Relaxed structures: Pm-3m TmTl(110) on Fm-3m Al(111)

7 cells of TmTl(110) on 20 of Al(111), with [2-21] along [01-1]; the film is strained by +1.4% and −0.7% in the plane and +0.1% along its normal. The learned potential PET-MAD placed the film on the substrate, for up to three pairs of terminations. DFT then relaxed up to 6 Å on each side of the interface, with the rest of the substrate held and the rest of the film rigid, and the same atoms of each slab alone.

The interface (120 Al, 35 Tl and 35 Tm atoms), relaxed in r2SCAN+rVV10:
190
Lattice="-5.6254 -9.7434 0 11.2508 -4.8717 0 0 0 38.4" pbc="T T F"
Al 4.217 -13.812 6.633
Al -0.002 -11.376 6.633
Al 2.811 -11.376 6.633
Al 5.624 -11.376 6.633
Al -4.221 -8.941 6.633
Al -1.408 -8.941 6.633
Al 1.405 -8.941 6.633
Al 4.217 -8.941 6.633
Al 7.03 -8.941 6.633
Al -2.814 -6.505 6.633
Al -0.002 -6.505 6.633
Al 2.811 -6.505 6.633
Al 5.624 -6.505 6.633
Al 8.436 -6.505 6.633
Al -1.408 -4.069 6.633
Al 1.405 -4.069 6.633
Al 4.217 -4.069 6.633
Al 7.03 -4.069 6.633
Al -0.002 -1.633 6.633
Al 2.811 -1.633 6.633
Al 2.814 -12.995 8.951
Al 5.627 -12.995 8.951
Al -1.405 -10.559 8.951
Al 1.408 -10.559 8.951
Al 4.221 -10.559 8.951
Al 7.033 -10.559 8.951
Al -2.811 -8.124 8.951
Al 0.002 -8.124 8.951
Al 2.814 -8.124 8.951
Al 5.627 -8.124 8.951
Al 8.44 -8.124 8.951
Al -1.405 -5.688 8.951
Al 1.408 -5.688 8.951
Al 4.221 -5.688 8.951
Al 7.033 -5.688 8.951
Al 9.846 -5.688 8.951
Al 0.002 -3.252 8.951
Al 2.814 -3.252 8.951
Al 5.627 -3.252 8.951
Al 1.408 -0.816 8.951
Al 1.406 -12.179 11.248
Al 4.219 -12.179 11.248
Al -2.813 -9.743 11.248
Al 0 -9.743 11.248
Al 2.813 -9.743 11.248
Al 5.625 -9.743 11.248
Al -4.219 -7.308 11.248
Al -1.406 -7.308 11.248
Al 1.406 -7.308 11.248
Al 4.219 -7.308 11.248
Al 7.032 -7.308 11.248
Al -2.813 -4.872 11.248
Al 0 -4.872 11.248
Al 2.813 -4.872 11.248
Al 5.625 -4.872 11.248
Al 8.438 -4.872 11.248
Al -1.406 -2.436 11.248
Al 1.406 -2.436 11.248
Al 4.219 -2.436 11.248
Al 0 0 11.248
Al 4.219 -13.803 13.544
Al 0 -11.367 13.544
Al 2.813 -11.367 13.544
Al 5.625 -11.367 13.544
Al -4.219 -8.931 13.544
Al -1.406 -8.931 13.544
Al 1.406 -8.931 13.544
Al 4.219 -8.931 13.544
Al 7.032 -8.931 13.544
Al -2.813 -6.496 13.544
Al 0 -6.496 13.544
Al 2.813 -6.496 13.544
Al 5.625 -6.496 13.544
Al 8.438 -6.496 13.544
Al -1.406 -4.06 13.544
Al 1.406 -4.06 13.544
Al 4.219 -4.06 13.544
Al 7.032 -4.06 13.544
Al 0 -1.624 13.544
Al 2.813 -1.624 13.544
Al 7.013 -10.562 15.847
Al 1.357 -5.701 15.799
Al 4.256 -5.741 15.807
Al 2.831 -3.191 15.787
Al 2.812 -12.997 15.857
Al 5.617 -13.005 15.921
Al 1.398 -10.562 15.892
Al 5.619 -8.168 15.896
Al -2.809 -8.106 15.908
Al -0.008 -8.131 15.915
Al 2.773 -8.136 15.912
Al 8.435 -8.093 15.862
Al -1.394 -5.676 15.862
Al 7.003 -5.71 15.863
Al 9.877 -5.694 15.89
Al 5.613 -3.286 15.901
Al 0.016 -3.25 15.886
Al 1.415 -0.778 15.905
Al -1.386 -10.551 15.956
Al 4.208 -10.565 15.969
Al 2.819 -4.849 17.81
Al 8.382 -4.92 18.048
Al -2.77 -4.813 18.034
Al 1.414 -12.294 18.148
Al 1.556 -2.401 18.14
Al 4.192 -12.219 18.245
Al 7.036 -12.153 18.196
Al 7 -7.359 18.22
Al 4.078 -7.324 18.155
Al 1.309 -7.191 18.241
Al 9.857 -7.242 18.227
Al -1.432 -7.149 18.207
Al 2.76 -9.766 18.277
Al -2.754 -9.679 18.273
Al -0.009 -9.717 18.311
Al 5.62 -9.734 18.349
Al 5.516 -5.032 18.321
Al 0.098 -4.691 18.322
Al 4.322 -2.502 18.281
Al -0.011 -0.018 18.357
Tm 2.814 -4.886 20.615
Tm 7.593 -10.505 20.725
Tm 1.152 -11.064 20.791
Tm -1.178 -8.435 20.839
Tm 5.307 -7.637 20.793
Tm 9.265 -4.14 20.765
Tm 0.275 -2.174 20.797
Tl 4.387 -10.775 20.887
Tl -4.405 -8.75 20.86
Tl 2.077 -7.986 20.914
Tl 8.412 -7.292 20.864
Tl 3.497 -1.761 20.909
Tl -0.455 -5.299 21.002
Tl 6.064 -4.482 21.013
Tm 5.613 -12.192 23.435
Tl 2.407 -12.506 23.528
Tm -3.248 -10.113 23.477
Tm 3.209 -9.384 23.478
Tl 6.407 -9.065 23.513
Tl -2.443 -6.987 23.535
Tm 0.826 -6.622 23.497
Tl 4.018 -6.244 23.484
Tm 7.242 -5.913 23.499
Tl 10.433 -5.578 23.52
Tm -1.667 -3.851 23.482
Tl 1.568 -3.514 23.494
Tm 4.771 -3.126 23.486
Tl -0.018 -9.755 23.559
Tm 1.205 -11.128 26.118
Tl 4.419 -10.78 26.118
Tm 7.634 -10.432 26.118
Tl -4.421 -8.692 26.118
Tm -1.206 -8.344 26.118
Tl 2.008 -7.996 26.118
Tm 5.223 -7.648 26.118
Tl 8.437 -7.3 26.118
Tl -0.403 -5.212 26.118
Tm 2.812 -4.864 26.118
Tl 6.026 -4.516 26.118
Tm 9.241 -4.168 26.118
Tm 0.401 -2.08 26.118
Tl 3.615 -1.732 26.118
Tl 2.418 -12.508 28.81
Tm 5.628 -12.166 28.799
Tm -3.212 -10.078 28.799
Tl 0.008 -9.725 28.81
Tm 3.217 -9.382 28.799
Tl 6.437 -9.028 28.81
Tl -2.403 -6.941 28.81
Tm 0.806 -6.598 28.799
Tl 4.026 -6.245 28.81
Tm 7.235 -5.902 28.799
Tl 10.455 -5.549 28.81
Tm -1.605 -3.814 28.799
Tl 1.615 -3.461 28.81
Tm 4.825 -3.118 28.799
Tm 1.209 -11.126 31.51
Tm 7.638 -10.43 31.51
Tm -1.202 -8.342 31.51
Tm 5.227 -7.646 31.51
Tm 2.816 -4.862 31.51
Tm 9.245 -4.166 31.51
Tm 0.405 -2.078 31.51
Tl 4.424 -10.779 31.628
Tl -4.416 -8.691 31.628
Tl 2.013 -7.995 31.628
Tl 8.442 -7.299 31.628
Tl -0.398 -5.212 31.628
Tl 6.031 -4.516 31.628
Tl 3.62 -1.732 31.628

The strained slab of Pm-3m TmTl(110) alone (35 Tl and 35 Tm atoms), relaxed in r2SCAN+rVV10:
70
Lattice="-5.6254 -9.7434 0 11.2508 -4.8717 0 0 0 24" pbc="T T F"
Tl 4.548 -10.668 6.577
Tl -4.291 -8.581 6.579
Tl 2.139 -7.886 6.579
Tl 8.567 -7.189 6.578
Tl -0.274 -5.101 6.577
Tl 6.156 -4.405 6.577
Tl 3.745 -1.621 6.577
Tm 1.317 -11.031 6.745
Tm 7.745 -10.335 6.745
Tm -1.092 -8.245 6.743
Tm 5.336 -7.55 6.744
Tm 2.925 -4.766 6.744
Tm 9.355 -4.069 6.744
Tm 0.514 -1.984 6.745
Tl 2.398 -12.529 9.362
Tm 5.616 -12.182 9.367
Tm -3.225 -10.095 9.367
Tl -0.014 -9.745 9.362
Tm 3.204 -9.399 9.367
Tl 6.416 -9.049 9.362
Tl -2.423 -6.962 9.362
Tm 0.794 -6.614 9.368
Tl 4.006 -6.265 9.362
Tm 7.223 -5.918 9.367
Tl 10.434 -5.57 9.362
Tm -1.618 -3.832 9.367
Tl 1.594 -3.482 9.362
Tm 4.811 -3.135 9.367
Tm 1.117 -11.205 11.979
Tl 4.332 -10.857 11.979
Tm 7.546 -10.509 11.979
Tl -4.508 -8.77 11.979
Tm -1.294 -8.422 11.979
Tl 1.921 -8.074 11.979
Tm 5.136 -7.726 11.979
Tl 8.35 -7.378 11.979
Tl -0.49 -5.29 11.979
Tm 2.725 -4.942 11.979
Tl 5.939 -4.594 11.979
Tm 9.154 -4.246 11.979
Tm 0.314 -2.158 11.979
Tl 3.528 -1.81 11.979
Tl 2.331 -12.586 14.671
Tm 5.541 -12.243 14.66
Tm -3.299 -10.155 14.66
Tl -0.08 -9.802 14.671
Tm 3.13 -9.46 14.66
Tl 6.349 -9.106 14.671
Tl -2.491 -7.018 14.671
Tm 0.719 -6.676 14.66
Tl 3.938 -6.322 14.671
Tm 7.148 -5.98 14.66
Tl 10.367 -5.626 14.671
Tm -1.692 -3.892 14.66
Tl 1.528 -3.538 14.671
Tm 4.737 -3.196 14.66
Tm 1.121 -11.204 17.371
Tm 7.551 -10.508 17.371
Tm -1.289 -8.42 17.371
Tm 5.14 -7.724 17.371
Tm 2.729 -4.94 17.371
Tm 9.158 -4.244 17.371
Tm 0.318 -2.156 17.371
Tl 4.337 -10.857 17.489
Tl -4.503 -8.769 17.489
Tl 1.926 -8.073 17.489
Tl 8.355 -7.377 17.489
Tl -0.485 -5.289 17.489
Tl 5.944 -4.593 17.489
Tl 3.533 -1.809 17.489
